Relaxed structures from a DFT study of these cases:
- bis(ethylbenzene)molybdenum adsorbed on a full inhibitor layer of butanethiol (bound by BuSH → C4H9S* + ½ H2; 5.6 per nm²) on bare TiN(100)
- the reaction Mo(PhEt)2 → C16H19Mo* + H* (by C-H scission, on the surface's metal atoms; Mo(PhEt)2 = bis(ethylbenzene)molybdenum) at a full inhibitor layer of butanethiol (bound by BuSH → C4H9S* + ½ H2; 5.6 per nm²) on bare TiN(100)
- the reaction [C4H9S]* + Mo(PhEt)2 → [C4H9S]Mo(PhEt)* + PhEt (Mo(PhEt)2 = bis(ethylbenzene)molybdenum) at a full inhibitor layer of butanethiol (bound by BuSH → C4H9S* + ½ H2; 5.6 per nm²) on bare TiN(100)
- the reaction Mo(PhEt)2 → Mo(PhEt)* + PhEt* (Mo(PhEt)2 = bis(ethylbenzene)molybdenum) at a full inhibitor layer of butanethiol (bound by BuSH → C4H9S* + ½ H2; 5.6 per nm²) on bare TiN(100)
- bis(ethylbenzene)molybdenum adsorbed on a full inhibitor layer of butanethiol (bound by BuSH → C4H9S* + ½ H2; 5.6 per nm²), less one molecule per cell, on bare TiN(100)
- the reaction [C4H9S]* + Mo(PhEt)2 → [C4H9S]Mo(PhEt)* + PhEt (Mo(PhEt)2 = bis(ethylbenzene)molybdenum) at a full inhibitor layer of butanethiol (bound by BuSH → C4H9S* + ½ H2; 5.6 per nm²), less one molecule per cell, on bare TiN(100)
- the reaction Mo(PhEt)2 → C16H19Mo* + H* (by C-H scission, on the surface's metal atoms; Mo(PhEt)2 = bis(ethylbenzene)molybdenum) at a full inhibitor layer of butanethiol (bound by BuSH → C4H9S* + ½ H2; 5.6 per nm²), less one molecule per cell, on bare TiN(100)
- the reaction Mo(PhEt)2 → Mo(PhEt)* + PhEt* (Mo(PhEt)2 = bis(ethylbenzene)molybdenum) at a full inhibitor layer of butanethiol (bound by BuSH → C4H9S* + ½ H2; 5.6 per nm²), less one molecule per cell, on bare TiN(100)

They can include metastable forms and reference structures, such as a clean host or a free molecule. Learned potentials proposed many of the starting structures, and made any amorphous part.

A slab (C44H91MoN80S9Ti80), relaxed in r2SCAN+rVV10 with the first 80 atoms held:
305
Lattice="13.3585 0 0 0 13.3585 0 0 0 32.5" pbc="T T F"
N 0 0 6
N 6.679 0 6
Ti 4.676 0.668 6
Ti 11.355 0.668 6
N 2.672 1.336 6
N 9.351 1.336 6
Ti 0.668 2.004 6
Ti 7.347 2.004 6
N 5.343 2.672 6
N 12.023 2.672 6
Ti 3.34 3.34 6
Ti 10.019 3.34 6
N 1.336 4.008 6
N 8.015 4.008 6
Ti 6.011 4.676 6
Ti 12.691 4.676 6
N 4.008 5.343 6
N 10.687 5.343 6
Ti 2.004 6.011 6
Ti 8.683 6.011 6
N 0 6.679 6
N 6.679 6.679 6
Ti 4.676 7.347 6
Ti 11.355 7.347 6
N 2.672 8.015 6
N 9.351 8.015 6
Ti 0.668 8.683 6
Ti 7.347 8.683 6
N 5.343 9.351 6
N 12.023 9.351 6
Ti 3.34 10.019 6
Ti 10.019 10.019 6
N 1.336 10.687 6
N 8.015 10.687 6
Ti 6.011 11.355 6
Ti 12.691 11.355 6
N 4.008 12.023 6
N 10.687 12.023 6
Ti 2.004 12.691 6
Ti 8.683 12.691 6
Ti 0 0 8.112
Ti 6.679 0 8.112
N 4.676 0.668 8.112
N 11.355 0.668 8.112
Ti 2.672 1.336 8.112
Ti 9.351 1.336 8.112
N 0.668 2.004 8.112
N 7.347 2.004 8.112
Ti 5.343 2.672 8.112
Ti 12.023 2.672 8.112
N 3.34 3.34 8.112
N 10.019 3.34 8.112
Ti 1.336 4.008 8.112
Ti 8.015 4.008 8.112
N 6.011 4.676 8.112
N 12.691 4.676 8.112
Ti 4.008 5.343 8.112
Ti 10.687 5.343 8.112
N 2.004 6.011 8.112
N 8.683 6.011 8.112
Ti 0 6.679 8.112
Ti 6.679 6.679 8.112
N 4.676 7.347 8.112
N 11.355 7.347 8.112
Ti 2.672 8.015 8.112
Ti 9.351 8.015 8.112
N 0.668 8.683 8.112
N 7.347 8.683 8.112
Ti 5.343 9.351 8.112
Ti 12.023 9.351 8.112
N 3.34 10.019 8.112
N 10.019 10.019 8.112
Ti 1.336 10.687 8.112
Ti 8.015 10.687 8.112
N 6.011 11.355 8.112
N 12.691 11.355 8.112
Ti 4.008 12.023 8.112
Ti 10.687 12.023 8.112
N 2.004 12.691 8.112
N 8.683 12.691 8.112
Ti 4.678 0.656 10.23
Ti 11.377 0.671 10.229
N 2.674 1.336 10.241
Ti 0.657 1.986 10.236
Ti 7.358 2.017 10.227
Ti 3.35 3.346 10.249
N 1.336 4.004 10.244
Ti 5.999 4.663 10.239
Ti 12.691 4.681 10.228
N 10.682 5.34 10.238
Ti 1.991 6.02 10.216
Ti 8.672 6.022 10.209
Ti 4.686 7.341 10.232
Ti 11.341 7.361 10.212
Ti 0.676 8.686 10.226
Ti 7.328 8.677 10.227
Ti 3.329 10.003 10.231
Ti 10.027 10.033 10.217
Ti 6.026 11.358 10.22
Ti 12.682 11.355 10.234
Ti 2.016 12.68 10.224
Ti 8.676 12.698 10.237
N 6.681 0.009 10.263
N 9.362 1.331 10.275
N 5.344 2.662 10.276
N 12.026 2.676 10.272
Ti 10.02 3.319 10.25
N 8.016 4.015 10.271
N 3.998 5.345 10.27
N 6.675 6.668 10.266
N 13.345 6.687 10.257
N 2.674 8.005 10.267
N 9.339 8.029 10.255
N 12.026 9.349 10.262
N 5.335 9.355 10.264
N 1.33 10.688 10.267
N 8.019 10.682 10.265
N 4.015 12.008 10.265
N 10.684 12.035 10.266
N 0.012 13.347 10.273
Ti 1.317 4.017 12.241
Ti 10.686 5.339 12.224
N 8.733 6.05 12.24
N 11.275 7.331 12.249
N 10.076 10.054 12.246
N 4.632 0.625 12.288
N 11.431 0.69 12.256
Ti 2.673 1.353 12.26
N 7.415 2.045 12.257
N 5.943 4.641 12.302
N 1.918 5.989 12.258
N 4.729 7.372 12.277
N 0.716 8.708 12.28
N 7.279 8.652 12.285
N 3.273 9.979 12.287
N 12.625 11.322 12.284
N 6.071 11.384 12.256
N 2.068 12.696 12.263
N 8.62 12.661 12.289
Ti 6.682 0.028 12.372
Ti 9.373 1.332 12.377
N 0.683 1.992 12.366
Ti 5.35 2.643 12.369
Ti 12.064 2.676 12.35
N 3.334 3.343 12.418
N 10.023 3.344 12.411
Ti 8.016 4.033 12.377
N 12.685 4.697 12.373
Ti 3.993 5.342 12.375
Ti 6.695 6.651 12.369
Ti 13.332 6.703 12.36
Ti 2.679 7.981 12.364
Ti 9.329 8.051 12.354
Ti 12.029 9.323 12.352
Ti 5.337 9.359 12.372
Ti 1.325 10.697 12.377
Ti 8.029 10.674 12.364
Ti 4.031 11.984 12.354
Ti 10.682 12.057 12.376
Ti 0.038 13.318 12.385
S 10.253 0.106 14.496
H 2.993 0.99 14.452
S 6.364 1.401 14.531
S 7.617 5.459 14.525
S 3.525 6.675 14.512
S 12.844 7.983 14.517
S 8.947 9.458 14.493
S 4.962 10.719 14.513
S 0.846 12.045 14.544
H 1.787 2.309 14.709
H 10.641 7.042 14.879
H 1.293 5.864 14.956
H 12.114 10.905 15.001
H 5.416 4.724 15.117
C 2.51 1.652 15.193
H 10.05 2.805 15.172
H 10.538 4.505 15.167
H 6.777 8.653 15.173
H 8.138 12.526 15.221
H 4.574 13.3 15.211
H 4.085 3.106 15.279
H 2.82 9.883 15.28
S 12.447 2.988 15.355
C 2.215 5.945 15.543
C 11.549 7.144 15.487
C 10.721 3.532 15.636
C 12.784 11.559 15.57
C 5.284 0.58 15.739
C 6.351 4.838 15.673
H 11.92 6.138 15.712
C 7.737 8.8 15.678
C 3.801 10.036 15.741
C 9.1 12.741 15.699
H 1.939 0.966 15.821
H 2.523 4.934 15.819
H 12.243 12.49 15.752
C 3.559 2.43 15.96
H 6.662 3.845 16.003
H 8.097 7.815 15.979
H 4.183 9.05 16.02
H 9.537 11.783 15.996
H 5.928 13.259 16.301
H 5.751 6.73 16.477
H 1.698 7.804 16.474
H 10.746 8.85 16.466
H 8.371 1.185 16.594
H 7.108 10.65 16.557
C 4.57 1.54 16.674
H 3.05 3.063 16.691
H 0.079 9.873 16.746
H 3.098 11.827 16.697
C 6.148 5.78 16.848
C 1.981 6.792 16.783
C 11.246 7.923 16.759
C 8.936 0.298 16.901
C 7.586 9.72 16.88
C 13.163 10.922 16.898
H 8.827 4.901 16.996
C 3.698 10.946 16.959
C 10.491 3.592 17.128
H 9.928 0.642 17.216
H 5.302 2.159 17.203
H 8.388 3.225 17.207
H 13.305 6.241 17.176
H 12.187 8.207 17.238
H 4.696 11.317 17.223
H 7.111 6.005 17.317
H 2.922 6.886 17.338
H 9.446 6.877 17.304
H 8.579 9.992 17.255
H 0.699 11.412 17.297
H 4.062 0.936 17.438
H 4.229 5.028 17.427
H 10.669 2.571 17.549
C 9.085 3.996 17.549
H 11.209 4.309 17.587
H 5.786 8.817 17.619
H 11.19 10.41 17.61
C 0.907 6.215 17.694
Mo 12.782 2.638 17.772
C 10.396 7.163 17.765
H 7.285 12.575 17.769
H 0.138 13.191 17.791
H 1.109 5.154 17.881
C 5.201 5.21 17.896
H 2.134 9.8 17.9
C 12.022 11.053 17.908
H 11.629 12.073 17.853
H 2.128 1.336 17.998
H 10.909 6.23 18.022
C 6.78 9.075 18
C 8.25 12.983 18.084
H 5.567 4.23 18.229
C 3.094 10.247 18.173
H 7.25 8.126 18.277
C 0.09 0.701 18.428
H 8.847 12.121 18.403
C 1.211 1.574 18.519
H 2.918 3.734 18.546
H 3.742 9.412 18.465
H 4.666 7.111 18.796
H 0.612 8.035 18.823
H 9.648 8.903 18.83
H 11.378 0.372 19.048
H 7.418 1.423 18.966
C 8.926 4.216 19.044
C 0.808 6.976 19.007
C 10.14 7.952 19.043
H 6.148 10.896 19.002
C 12.241 1.018 19.126
C 5.035 6.128 19.099
H 2.249 12.025 19.09
C 1.122 2.793 19.248
C 6.644 9.951 19.237
C 8.042 0.572 19.255
H 7.923 4.579 19.28
C 12.446 10.746 19.336
H 9.643 4.952 19.416
H 12.867 9.742 19.42
C 2.911 11.194 19.351
C 2.36 3.612 19.476
H 8.997 0.969 19.61
H 9.079 3.291 19.601
H 5.99 6.285 19.608
H 0.005 6.593 19.643
H 1.744 6.919 19.569
H 11.078 8.175 19.556
H 9.501 7.398 19.734
H 7.623 10.19 19.66
H 13.209 11.451 19.674
H 3.868 11.623 19.66
H 2.083 4.613 19.815
H 4.331 5.719 19.826
C 12.152 2.238 19.856
C 13.259 3.126 19.906
H 6.058 9.453 20.013
H 11.603 10.808 20.028
H 7.558 0.073 20.097
H 3.574 1.952 20.172
H 2.478 10.684 20.214
H 11.21 2.528 20.302
H 13.175 4.075 20.421
C 3.262 2.94 20.515
H 4.16 3.534 20.699
H 2.736 2.812 21.463

A slab (C44H91MoN80S9Ti80, net moment 1 μB), relaxed in r2SCAN+rVV10 with the first 80 atoms held:
305
Lattice="13.3585 0 0 0 13.3585 0 0 0 32.5" pbc="T T F"
N 0 0 6
N 6.679 0 6
Ti 4.676 0.668 6
Ti 11.355 0.668 6
N 2.672 1.336 6
N 9.351 1.336 6
Ti 0.668 2.004 6
Ti 7.347 2.004 6
N 5.343 2.672 6
N 12.023 2.672 6
Ti 3.34 3.34 6
Ti 10.019 3.34 6
N 1.336 4.008 6
N 8.015 4.008 6
Ti 6.011 4.676 6
Ti 12.691 4.676 6
N 4.008 5.343 6
N 10.687 5.343 6
Ti 2.004 6.011 6
Ti 8.683 6.011 6
N 0 6.679 6
N 6.679 6.679 6
Ti 4.676 7.347 6
Ti 11.355 7.347 6
N 2.672 8.015 6
N 9.351 8.015 6
Ti 0.668 8.683 6
Ti 7.347 8.683 6
N 5.343 9.351 6
N 12.023 9.351 6
Ti 3.34 10.019 6
Ti 10.019 10.019 6
N 1.336 10.687 6
N 8.015 10.687 6
Ti 6.011 11.355 6
Ti 12.691 11.355 6
N 4.008 12.023 6
N 10.687 12.023 6
Ti 2.004 12.691 6
Ti 8.683 12.691 6
Ti 0 0 8.112
Ti 6.679 0 8.112
N 4.676 0.668 8.112
N 11.355 0.668 8.112
Ti 2.672 1.336 8.112
Ti 9.351 1.336 8.112
N 0.668 2.004 8.112
N 7.347 2.004 8.112
Ti 5.343 2.672 8.112
Ti 12.023 2.672 8.112
N 3.34 3.34 8.112
N 10.019 3.34 8.112
Ti 1.336 4.008 8.112
Ti 8.015 4.008 8.112
N 6.011 4.676 8.112
N 12.691 4.676 8.112
Ti 4.008 5.343 8.112
Ti 10.687 5.343 8.112
N 2.004 6.011 8.112
N 8.683 6.011 8.112
Ti 0 6.679 8.112
Ti 6.679 6.679 8.112
N 4.676 7.347 8.112
N 11.355 7.347 8.112
Ti 2.672 8.015 8.112
Ti 9.351 8.015 8.112
N 0.668 8.683 8.112
N 7.347 8.683 8.112
Ti 5.343 9.351 8.112
Ti 12.023 9.351 8.112
N 3.34 10.019 8.112
N 10.019 10.019 8.112
Ti 1.336 10.687 8.112
Ti 8.015 10.687 8.112
N 6.011 11.355 8.112
N 12.691 11.355 8.112
Ti 4.008 12.023 8.112
Ti 10.687 12.023 8.112
N 2.004 12.691 8.112
N 8.683 12.691 8.112
Ti 4.678 0.656 10.23
Ti 11.375 0.666 10.225
N 2.675 1.336 10.241
Ti 0.662 1.985 10.233
Ti 7.357 2.017 10.227
Ti 3.351 3.347 10.25
Ti 10.013 3.321 10.249
N 1.336 4.004 10.243
Ti 6.001 4.663 10.24
Ti 12.693 4.686 10.227
N 10.682 5.341 10.237
Ti 1.991 6.02 10.216
Ti 8.672 6.022 10.209
Ti 4.686 7.341 10.233
Ti 11.34 7.361 10.212
Ti 0.676 8.685 10.227
Ti 7.328 8.677 10.228
Ti 3.329 10.004 10.231
Ti 10.026 10.034 10.218
Ti 6.026 11.358 10.221
Ti 12.682 11.354 10.234
Ti 2.016 12.68 10.223
Ti 8.675 12.698 10.237
N 6.681 0.009 10.263
N 9.361 1.331 10.274
N 5.344 2.662 10.276
N 12.025 2.676 10.262
N 8.015 4.015 10.272
N 3.999 5.345 10.271
N 6.675 6.668 10.267
N 13.345 6.688 10.257
N 2.675 8.005 10.268
N 9.339 8.03 10.255
N 12.026 9.349 10.263
N 5.335 9.354 10.264
N 1.33 10.688 10.267
N 8.019 10.682 10.265
N 4.015 12.008 10.265
N 10.683 12.034 10.265
N 0.012 13.346 10.271
Ti 1.316 4.015 12.239
Ti 10.685 5.339 12.223
N 8.733 6.05 12.242
N 10.075 10.054 12.247
N 4.631 0.625 12.289
N 11.43 0.69 12.251
Ti 2.673 1.353 12.257
N 7.414 2.044 12.26
Ti 12.057 2.677 12.308
N 5.945 4.642 12.305
N 1.919 5.989 12.258
N 11.276 7.331 12.25
N 4.729 7.372 12.279
N 0.716 8.708 12.281
N 7.28 8.652 12.286
N 3.274 9.98 12.287
N 12.627 11.323 12.286
N 6.07 11.384 12.258
N 2.067 12.697 12.263
N 8.621 12.663 12.291
Ti 6.681 0.029 12.372
Ti 9.371 1.332 12.374
N 0.679 1.994 12.367
Ti 5.351 2.643 12.369
N 3.333 3.342 12.42
N 10.026 3.344 12.415
Ti 8.017 4.032 12.38
N 12.684 4.692 12.381
Ti 3.993 5.343 12.376
Ti 6.696 6.65 12.369
Ti 13.333 6.703 12.36
Ti 2.679 7.981 12.363
Ti 9.329 8.052 12.353
Ti 12.029 9.323 12.351
Ti 5.336 9.358 12.371
Ti 1.325 10.697 12.375
Ti 8.03 10.674 12.364
Ti 4.031 11.984 12.353
Ti 10.683 12.059 12.374
Ti 0.039 13.319 12.38
S 10.261 0.115 14.498
H 2.957 1.017 14.482
S 6.354 1.399 14.539
S 7.628 5.45 14.537
S 3.524 6.671 14.519
S 12.849 7.985 14.52
S 8.946 9.457 14.496
S 4.96 10.715 14.517
S 0.852 12.055 14.548
H 1.781 2.354 14.749
H 10.648 7.039 14.884
H 1.292 5.855 14.955
H 12.118 10.923 15.017
H 5.428 4.709 15.123
C 2.491 1.681 15.231
H 6.771 8.661 15.17
H 8.148 12.54 15.225
H 4.546 13.308 15.196
H 10.107 2.765 15.289
H 4.087 3.111 15.322
H 10.567 4.473 15.295
H 2.816 9.883 15.287
S 12.495 2.991 15.511
C 2.213 5.937 15.544
C 11.558 7.143 15.491
C 12.794 11.575 15.582
C 5.265 0.57 15.734
C 6.36 4.827 15.682
H 11.93 6.139 15.716
C 7.731 8.802 15.677
C 3.799 10.033 15.746
C 9.11 12.75 15.703
C 10.752 3.505 15.769
H 2.523 4.925 15.818
H 12.255 12.508 15.765
H 1.909 1 15.855
C 3.557 2.434 15.999
H 6.672 3.836 16.016
H 8.084 7.813 15.976
H 4.179 9.045 16.025
H 9.544 11.791 15.998
H 5.9 13.23 16.283
H 5.751 6.72 16.478
H 1.667 7.783 16.483
H 10.765 8.854 16.47
H 8.384 1.194 16.6
H 7.108 10.652 16.558
C 4.563 1.52 16.69
H 3.067 3.066 16.744
H 3.101 11.826 16.701
C 1.971 6.777 16.788
C 11.253 7.921 16.763
H 0.098 9.891 16.756
C 8.946 0.305 16.907
C 6.147 5.772 16.854
C 7.582 9.72 16.88
C 13.176 10.939 16.908
C 3.702 10.946 16.963
H 8.821 4.882 17.069
H 9.939 0.645 17.225
H 5.304 2.123 17.226
H 13.31 6.17 17.187
H 4.701 11.317 17.22
H 8.373 3.21 17.297
C 10.479 3.57 17.255
H 7.107 6.001 17.329
H 2.912 6.886 17.338
H 9.433 6.9 17.286
H 12.194 8.193 17.252
H 8.576 9.988 17.256
H 0.709 11.433 17.308
H 4.053 0.906 17.446
H 4.225 5.02 17.427
C 9.066 3.984 17.639
H 5.779 8.824 17.617
H 11.204 10.418 17.612
H 10.641 2.554 17.688
H 11.183 4.292 17.727
C 0.914 6.176 17.704
C 10.384 7.167 17.758
H 7.291 12.582 17.763
Mo 12.78 2.629 17.91
H 1.149 5.122 17.894
C 5.195 5.205 17.9
H 2.143 9.807 17.925
C 12.033 11.06 17.917
H 11.635 12.08 17.867
H 0.137 13.194 17.868
H 10.879 6.224 18.011
C 6.773 9.077 17.999
H 2.123 1.345 18.075
C 8.254 12.99 18.085
H 5.561 4.226 18.239
C 3.106 10.255 18.186
H 7.239 8.125 18.275
H 8.849 12.127 18.408
C 0.099 0.686 18.531
H 3.756 9.423 18.48
C 1.217 1.563 18.622
H 2.898 3.736 18.629
H 4.656 7.111 18.786
H 0.559 7.986 18.83
H 9.672 8.919 18.827
H 7.414 1.427 18.965
C 0.792 6.935 19.016
C 10.131 7.951 19.039
H 6.154 10.9 19.003
C 8.887 4.227 19.129
C 5.023 6.13 19.097
H 2.269 12.041 19.095
H 11.392 0.34 19.161
C 12.254 0.987 19.246
C 6.641 9.951 19.237
C 8.036 0.576 19.257
H 7.876 4.577 19.35
C 12.448 10.742 19.345
C 1.128 2.777 19.364
H 12.861 9.734 19.422
C 2.936 11.214 19.356
H 9.589 4.98 19.493
H 8.989 0.975 19.62
C 2.357 3.614 19.57
H 5.975 6.29 19.611
H 1.732 6.911 19.575
H 11.067 8.141 19.57
H 3.896 11.648 19.648
H 9.051 3.312 19.702
H 0.005 6.525 19.655
H 9.464 7.412 19.716
H 7.622 10.181 19.663
H 13.215 11.439 19.693
H 4.314 5.726 19.823
H 2.069 4.614 19.904
C 12.172 2.19 20.004
C 13.271 3.088 20.049
H 6.05 9.456 20.012
H 11.602 10.805 20.033
H 7.547 0.075 20.095
H 2.515 10.714 20.232
H 3.6 1.974 20.262
H 11.232 2.473 20.459
C 3.284 2.963 20.599
H 13.182 4.035 20.566
H 4.178 3.569 20.758
H 2.777 2.842 21.559
